Relaxed structures from a DFT study of SiH3 adsorbed on Mo(110) precovered with 5.3 Cl per nm²

They can include metastable forms and reference structures, such as a clean host or a free molecule. Learned potentials proposed many of the starting structures, and made any amorphous part.

A slab (Cl6H3Mo64Si), relaxed in rev-vdW-DF2 with the first 32 atoms held:
74
Lattice="10.9074 0 0 -3.6358 10.2836 0 0 0 22.5" pbc="T T F"
Mo 0 0 6
Mo 2.727 0 6
Mo 5.454 0 6
Mo 8.181 0 6
Mo -0.909 2.571 6
Mo 1.818 2.571 6
Mo 4.545 2.571 6
Mo 7.272 2.571 6
Mo -1.818 5.142 6
Mo 0.909 5.142 6
Mo 3.636 5.142 6
Mo 6.363 5.142 6
Mo -2.727 7.713 6
Mo 0 7.713 6
Mo 2.727 7.713 6
Mo 5.454 7.713 6
Mo 0.909 1.285 8.226
Mo 3.636 1.285 8.226
Mo 6.363 1.285 8.226
Mo 9.089 1.285 8.226
Mo 0 3.856 8.226
Mo 2.727 3.856 8.226
Mo 5.454 3.856 8.226
Mo 8.181 3.856 8.226
Mo -0.909 6.427 8.226
Mo 1.818 6.427 8.226
Mo 4.545 6.427 8.226
Mo 7.272 6.427 8.226
Mo -1.818 8.998 8.226
Mo 0.909 8.998 8.226
Mo 3.636 8.998 8.226
Mo 6.363 8.998 8.226
Mo 2.728 0.009 10.434
Mo 4.575 2.576 10.409
Mo 9.994 2.579 10.44
Mo 8.186 7.689 10.418
Mo 8.188 0.004 10.46
Mo 1.831 2.589 10.467
Mo 7.276 2.574 10.477
Mo 0.91 5.139 10.458
Mo 3.636 5.137 10.478
Mo 6.385 5.131 10.537
Mo 9.089 5.139 10.473
Mo 0.016 7.723 10.453
Mo 2.703 7.728 10.453
Mo 5.456 7.716 10.477
Mo 1.823 10.253 10.451
Mo 7.272 10.271 10.472
Mo 4.475 6.476 12.537
Mo 0.837 1.342 12.632
Mo 3.663 1.286 12.582
Mo 6.335 1.306 12.57
Mo 2.839 3.795 12.636
Mo -0.931 6.416 12.573
Mo 6.433 8.914 12.605
Mo -1.809 8.964 12.617
Mo 0.877 9.032 12.637
Mo 9.111 1.234 12.67
Mo 8.348 3.742 12.715
Mo 0.044 3.868 12.663
Mo 1.773 6.426 12.703
Mo 7.227 6.455 12.747
Mo 3.625 9.034 12.712
Mo 5.392 3.883 12.764
Si 2.34 0.35 14.488
H 0.846 1.187 14.486
H -1.946 9.074 14.468
Cl 6.773 2.724 14.571
Cl 1.561 4.616 14.597
Cl 8.77 5.581 14.585
Cl 5.522 5.735 14.602
Cl 2.074 8.175 14.609
Cl 5.256 9.838 14.593
H 2.519 0.385 15.974

A slab (Cl6H3Mo64Si), relaxed in rev-vdW-DF2 with the first 32 atoms held:
74
Lattice="10.9074 0 0 -3.6358 10.2836 0 0 0 22.5" pbc="T T F"
Mo 0 0 6
Mo 2.727 0 6
Mo 5.454 0 6
Mo 8.181 0 6
Mo -0.909 2.571 6
Mo 1.818 2.571 6
Mo 4.545 2.571 6
Mo 7.272 2.571 6
Mo -1.818 5.142 6
Mo 0.909 5.142 6
Mo 3.636 5.142 6
Mo 6.363 5.142 6
Mo -2.727 7.713 6
Mo 0 7.713 6
Mo 2.727 7.713 6
Mo 5.454 7.713 6
Mo 0.909 1.285 8.226
Mo 3.636 1.285 8.226
Mo 6.363 1.285 8.226
Mo 9.089 1.285 8.226
Mo 0 3.856 8.226
Mo 2.727 3.856 8.226
Mo 5.454 3.856 8.226
Mo 8.181 3.856 8.226
Mo -0.909 6.427 8.226
Mo 1.818 6.427 8.226
Mo 4.545 6.427 8.226
Mo 7.272 6.427 8.226
Mo -1.818 8.998 8.226
Mo 0.909 8.998 8.226
Mo 3.636 8.998 8.226
Mo 6.363 8.998 8.226
Mo 2.715 0.007 10.437
Mo 4.563 2.574 10.431
Mo 9.988 2.571 10.429
Mo 8.187 7.686 10.423
Mo 8.194 0.005 10.456
Mo 1.838 2.577 10.467
Mo 7.266 2.576 10.469
Mo 0.91 5.138 10.454
Mo 3.634 5.145 10.472
Mo 9.088 5.14 10.465
Mo 6.371 5.154 10.503
Mo 0.021 7.726 10.46
Mo 2.706 7.733 10.454
Mo 5.454 7.717 10.487
Mo 1.819 10.282 10.486
Mo 7.269 10.269 10.477
Mo 4.465 6.441 12.543
Mo 6.404 1.274 12.59
Mo 0.819 1.353 12.609
Mo 2.766 3.843 12.601
Mo 8.327 3.79 12.618
Mo -0.941 6.416 12.576
Mo 6.429 8.915 12.596
Mo -1.816 8.96 12.634
Mo 0.865 9.024 12.618
Mo 3.66 1.32 12.687
Mo 9.027 1.295 12.681
Mo 5.397 3.843 12.726
Mo 0.059 3.882 12.655
Mo 1.77 6.429 12.723
Mo 7.232 6.436 12.749
Mo 3.611 9.031 12.72
Si 2.194 0.352 14.496
H 0.712 1.196 14.466
H -2 9.055 14.492
Cl 5.239 2.08 14.594
Cl 1.546 4.621 14.623
Cl 8.739 5.465 14.569
Cl 5.537 5.637 14.587
Cl 2.067 8.181 14.609
Cl 5.268 9.856 14.582
H 2.433 0.444 15.97

A slab (Cl6H3Mo64Si), relaxed in rev-vdW-DF2 with the first 32 atoms held:
74
Lattice="10.9074 0 0 -3.6358 10.2836 0 0 0 22.5" pbc="T T F"
Mo 0 0 6
Mo 2.727 0 6
Mo 5.454 0 6
Mo 8.181 0 6
Mo -0.909 2.571 6
Mo 1.818 2.571 6
Mo 4.545 2.571 6
Mo 7.272 2.571 6
Mo -1.818 5.142 6
Mo 0.909 5.142 6
Mo 3.636 5.142 6
Mo 6.363 5.142 6
Mo -2.727 7.713 6
Mo 0 7.713 6
Mo 2.727 7.713 6
Mo 5.454 7.713 6
Mo 0.909 1.285 8.226
Mo 3.636 1.285 8.226
Mo 6.363 1.285 8.226
Mo 9.089 1.285 8.226
Mo 0 3.856 8.226
Mo 2.727 3.856 8.226
Mo 5.454 3.856 8.226
Mo 8.181 3.856 8.226
Mo -0.909 6.427 8.226
Mo 1.818 6.427 8.226
Mo 4.545 6.427 8.226
Mo 7.272 6.427 8.226
Mo -1.818 8.998 8.226
Mo 0.909 8.998 8.226
Mo 3.636 8.998 8.226
Mo 6.363 8.998 8.226
Mo 8.182 0.007 10.45
Mo 1.825 2.563 10.431
Mo 4.536 2.575 10.438
Mo 7.256 2.56 10.442
Mo 7.261 10.264 10.443
Mo 5.466 0.009 10.473
Mo -0.89 2.576 10.468
Mo -1.814 5.131 10.459
Mo 0.893 5.137 10.467
Mo 6.36 5.143 10.465
Mo 3.648 5.167 10.459
Mo -2.702 7.716 10.473
Mo -0.007 7.726 10.46
Mo 2.731 7.709 10.466
Mo 5.426 7.7 10.464
Mo -0.936 10.277 10.485
Mo 9.013 1.296 12.589
Mo 5.549 3.838 12.604
Mo 2.717 3.893 12.6
Mo 8.244 3.858 12.603
Mo 1.847 6.442 12.591
Mo 7.218 6.428 12.58
Mo 0.863 8.998 12.598
Mo 6.393 8.998 12.57
Mo 0.847 1.269 12.675
Mo 3.699 1.268 12.672
Mo 6.296 1.347 12.652
Mo 0.067 3.807 12.667
Mo -0.904 6.407 12.712
Mo 4.55 6.433 12.702
Mo -1.816 8.976 12.703
Mo 3.664 8.991 12.704
H 3.675 1.393 14.526
Si 2.234 2.349 14.493
H 2.857 3.896 14.468
Cl 7.581 0.506 14.586
Cl -1.258 4.655 14.593
Cl 5.924 5.42 14.586
Cl 3.143 7.326 14.611
Cl -0.414 8.089 14.614
Cl -3.287 9.897 14.573
H 1.97 2.263 15.962

A slab (Cl6H3Mo64Si), relaxed in rev-vdW-DF2 with the first 32 atoms held:
74
Lattice="10.9074 0 0 -3.6358 10.2836 0 0 0 22.5" pbc="T T F"
Mo 0 0 6
Mo 2.727 0 6
Mo 5.454 0 6
Mo 8.181 0 6
Mo -0.909 2.571 6
Mo 1.818 2.571 6
Mo 4.545 2.571 6
Mo 7.272 2.571 6
Mo -1.818 5.142 6
Mo 0.909 5.142 6
Mo 3.636 5.142 6
Mo 6.363 5.142 6
Mo -2.727 7.713 6
Mo 0 7.713 6
Mo 2.727 7.713 6
Mo 5.454 7.713 6
Mo 0.909 1.285 8.226
Mo 3.636 1.285 8.226
Mo 6.363 1.285 8.226
Mo 9.089 1.285 8.226
Mo 0 3.856 8.226
Mo 2.727 3.856 8.226
Mo 5.454 3.856 8.226
Mo 8.181 3.856 8.226
Mo -0.909 6.427 8.226
Mo 1.818 6.427 8.226
Mo 4.545 6.427 8.226
Mo 7.272 6.427 8.226
Mo -1.818 8.998 8.226
Mo 0.909 8.998 8.226
Mo 3.636 8.998 8.226
Mo 6.363 8.998 8.226
Mo -0.905 2.574 10.405
Mo 4.541 2.572 10.41
Mo -0.924 10.269 10.445
Mo 8.19 0.001 10.466
Mo 10.899 0.014 10.462
Mo 1.821 2.58 10.467
Mo 7.268 2.562 10.454
Mo -1.817 5.143 10.473
Mo 0.918 5.134 10.465
Mo 3.621 5.135 10.465
Mo 6.379 5.162 10.463
Mo 0.024 7.714 10.454
Mo 2.729 7.713 10.457
Mo 5.446 7.712 10.464
Mo 8.168 7.723 10.502
Mo 1.83 10.272 10.489
Mo 0.804 1.292 12.613
Mo 3.63 1.256 12.62
Mo 9.041 1.324 12.613
Mo 0.076 3.795 12.621
Mo 5.475 3.872 12.628
Mo 8.274 3.86 12.607
Mo -0.982 6.465 12.616
Mo 4.553 6.464 12.589
Mo -1.736 8.953 12.627
Mo 0.841 9.006 12.627
Mo 6.334 1.349 12.655
Mo 2.786 3.828 12.703
Mo 1.83 6.38 12.677
Mo 7.263 6.407 12.7
Mo 3.642 9.049 12.654
Mo 6.372 8.967 12.7
H 3.774 0.933 14.396
H 5.632 3.959 14.431
Si 4.489 2.6 14.497
Cl -2.961 9.956 14.548
Cl 7.699 0.571 14.613
Cl 1.403 4.67 14.614
Cl 8.672 5.405 14.59
Cl 5.83 7.279 14.617
Cl 2.065 8.127 14.567
H 4.527 2.554 15.985

A slab (Cl6H3Mo64Si), relaxed in rev-vdW-DF2 with the first 32 atoms held:
74
Lattice="10.9074 0 0 -3.6358 10.2836 0 0 0 22.5" pbc="T T F"
Mo 0 0 6
Mo 2.727 0 6
Mo 5.454 0 6
Mo 8.181 0 6
Mo -0.909 2.571 6
Mo 1.818 2.571 6
Mo 4.545 2.571 6
Mo 7.272 2.571 6
Mo -1.818 5.142 6
Mo 0.909 5.142 6
Mo 3.636 5.142 6
Mo 6.363 5.142 6
Mo -2.727 7.713 6
Mo 0 7.713 6
Mo 2.727 7.713 6
Mo 5.454 7.713 6
Mo 0.909 1.285 8.226
Mo 3.636 1.285 8.226
Mo 6.363 1.285 8.226
Mo 9.089 1.285 8.226
Mo 0 3.856 8.226
Mo 2.727 3.856 8.226
Mo 5.454 3.856 8.226
Mo 8.181 3.856 8.226
Mo -0.909 6.427 8.226
Mo 1.818 6.427 8.226
Mo 4.545 6.427 8.226
Mo 7.272 6.427 8.226
Mo -1.818 8.998 8.226
Mo 0.909 8.998 8.226
Mo 3.636 8.998 8.226
Mo 6.363 8.998 8.226
Mo 2.711 0.011 10.432
Mo 4.564 2.581 10.432
Mo 6.358 5.164 10.45
Mo 8.181 7.699 10.405
Mo 4.561 10.272 10.442
Mo 1.827 2.589 10.471
Mo 7.275 2.57 10.483
Mo 9.992 2.574 10.469
Mo -1.8 5.138 10.473
Mo 0.927 5.133 10.455
Mo 3.632 5.146 10.482
Mo 0.014 7.705 10.492
Mo 2.712 7.727 10.466
Mo 5.442 7.721 10.481
Mo 1.819 10.275 10.49
Mo 7.257 10.28 10.475
Mo 6.431 1.246 12.573
Mo 0.875 1.322 12.606
Mo 2.741 3.849 12.59
Mo 8.153 3.888 12.566
Mo -0.952 6.424 12.573
Mo 4.511 6.427 12.563
Mo 7.281 6.391 12.646
Mo -1.809 8.951 12.646
Mo 0.843 9.033 12.629
Mo 6.413 8.952 12.562
Mo 3.666 1.319 12.7
Mo 5.431 3.846 12.729
Mo 1.807 6.428 12.731
Mo 3.623 9.012 12.726
Mo 9.072 1.277 12.751
Mo -0.002 3.9 12.754
Si 2.232 0.33 14.511
H 0.753 1.175 14.457
H -1.984 9.044 14.503
Cl 5.258 2.1 14.573
Cl 9.251 3.085 14.611
Cl 1.616 4.638 14.637
Cl 5.772 5.678 14.583
Cl 2.047 8.198 14.616
Cl 5.28 9.751 14.607
H 2.447 0.422 15.988

A slab (Cl6Mo64), relaxed in rev-vdW-DF2 with the first 32 atoms held:
70
Lattice="10.9074 0 0 -3.6358 10.2836 0 0 0 22.5" pbc="T T F"
Mo 0 0 6
Mo 2.727 0 6
Mo 5.454 0 6
Mo 8.181 0 6
Mo -0.909 2.571 6
Mo 1.818 2.571 6
Mo 4.545 2.571 6
Mo 7.272 2.571 6
Mo -1.818 5.142 6
Mo 0.909 5.142 6
Mo 3.636 5.142 6
Mo 6.363 5.142 6
Mo -2.727 7.713 6
Mo 0 7.713 6
Mo 2.727 7.713 6
Mo 5.454 7.713 6
Mo 0.909 1.285 8.226
Mo 3.636 1.285 8.226
Mo 6.363 1.285 8.226
Mo 9.089 1.285 8.226
Mo 0 3.856 8.226
Mo 2.727 3.856 8.226
Mo 5.454 3.856 8.226
Mo 8.181 3.856 8.226
Mo -0.909 6.427 8.226
Mo 1.818 6.427 8.226
Mo 4.545 6.427 8.226
Mo 7.272 6.427 8.226
Mo -1.818 8.998 8.226
Mo 0.909 8.998 8.226
Mo 3.636 8.998 8.226
Mo 6.363 8.998 8.226
Mo 7.278 2.547 10.445
Mo -0.909 2.575 10.419
Mo 0.026 7.719 10.447
Mo -0.004 0.016 10.456
Mo 2.726 0.007 10.459
Mo 1.809 2.592 10.459
Mo 4.545 2.569 10.452
Mo 0.904 5.139 10.463
Mo 3.606 5.139 10.454
Mo 6.365 5.141 10.472
Mo 9.085 5.143 10.466
Mo 2.729 7.711 10.467
Mo 5.45 7.704 10.461
Mo 8.166 7.721 10.496
Mo 1.837 10.27 10.485
Mo 4.56 10.28 10.472
Mo 0.83 1.295 12.607
Mo 3.664 1.283 12.586
Mo 9.065 1.304 12.61
Mo 6.294 1.361 12.647
Mo 0.055 3.808 12.616
Mo 2.808 3.817 12.634
Mo 5.455 3.838 12.571
Mo 8.229 3.865 12.598
Mo 4.571 6.422 12.591
Mo -0.967 6.465 12.604
Mo -1.723 8.961 12.632
Mo 0.829 9.047 12.635
Mo 3.66 9.014 12.645
Mo 1.808 6.404 12.675
Mo 7.263 6.405 12.705
Mo 6.359 8.976 12.692
Cl -2.954 9.955 14.543
Cl 7.646 0.615 14.592
Cl 1.506 4.617 14.582
Cl 8.687 5.401 14.577
Cl 5.834 7.278 14.611
Cl 2.047 8.13 14.558
